Orthorhombic Sb2SeO6 from first principles

Sb2SeO6 was derived from Bi2SeO6 (Ccce; itself a constructed crystal) by replacing Bi by Sb.

Method
PBEsol: plane-wave DFT (VASP), gave the structure
HSE06: hybrid DFT (VASP), at the PBEsol geometry
MACE-MPA-0: machine-learned potential, relaxed for itself
r2SCAN: meta-GGA DFT (VASP), relaxed for itself

Computing times, on virtual CPUs of a shared Intel Xeon server
Method | k-points | One run
PBEsol (VASP) | 4×4×4 | 4.4 min on 1 CPU
r2SCAN (VASP) | 4×4×4 | 3.5 min on 4 CPUs
TASK (VASP) | 4×4×4 | 7 min on 1 CPU
HSE06 (VASP) | 2×2×2 | 3.8 min on 8 CPUs
HSE12s (VASP) | 2×2×2 | 4.5 min on 8 CPUs
MACE-MPA-0 | n/a | under 1 s on 1 CPU
One run is the wall time to compute the 18-atom cell from scratch, at fixed geometry with those k-points, plus any analysis of its bands, orbitals and charges, which differs between methods.

A machine-learned potential finds that this structure, once disturbed, distorts and gains at least 88 meV per atom. Spin-orbit coupling is left out of the properties listed below, though the crystal holds Sb. Optical values are for the mean permittivity over polarisations, from direct transitions, broadened by 0.1 eV or more, and lack excitons, local fields and phonons. They have a k-mesh of their own (6×6×6), which can leave them a few per cent off. For HSE06 they come from the transitions of PBEsol, all moved by the difference between the direct gaps, which can jump by a few tenths of an eV where that gap changes its k-point or its bands. The onset of absorption is not the band gap. In tests on known crystals, it was typically 23% too low in PBEsol and 8% too low in r2SCAN, but 9% too high with the hybrid HSE06. In tests on transparent crystals, the index at 589 nm was typically 11% too high in PBEsol and 6% too high in r2SCAN, and 3 or 4% off with the hybrid HSE06. In tests on known crystals, the index and extinction at 193 nm were typically 0.1 off, and at times 0.6. A method whose gap is too narrow can find absorption in a crystal that is really transparent at that wavelength.

Structure
The crystal is orthorhombic, Ccce (No. 68, origin choice 1), with a = 5.565 Å, b = 15.038 Å, c = 5.589 Å. Its sites are O 8h (1/4, 1/4, 0.231), 16i (0.338, 0.0726, 0.338); Se 4a (0, 0, 0); Sb 8f (0, 0.3278, 0). Sb has 8 O at 2.23 to 2.58 Å; Se has 4 O at 1.68 Å.

Properties
Property | PBEsol | HSE06 | MACE-MPA-0 | r2SCAN
Band gap (eV) | 1.32 | 2.50 | n/a | 1.85
Formation energy (eV/atom) | −0.992 | n/a | −1.066 | −0.966
Volume per atom (Å³) | 12.99 | n/a | 13.67 | 13.11
Onset of strong absorption (10 per μm), in eV | 2.59 | 3.69 | n/a | 3.22
Reflectance at 589 nm (%) | 24.9 | 19.1 | n/a | 19.9
Refractive index at 589 nm | 3.00 | 2.55 | n/a | 2.61
Extinction coefficient at 193 nm | 1.85 | 1.64 | n/a | 1.75
Harmonic-mean electron mass (m_e) | 0.529 | n/a | n/a | n/a

In PBEsol the gap is nearly direct; the valence edge is mainly O p and Sb s; the conduction edge is mainly Sb p and O p.

Stability
At 0 K, MACE-MPA-0 finds it unstable, with imaginary vibration at the zone centre (down to 138i cm⁻¹).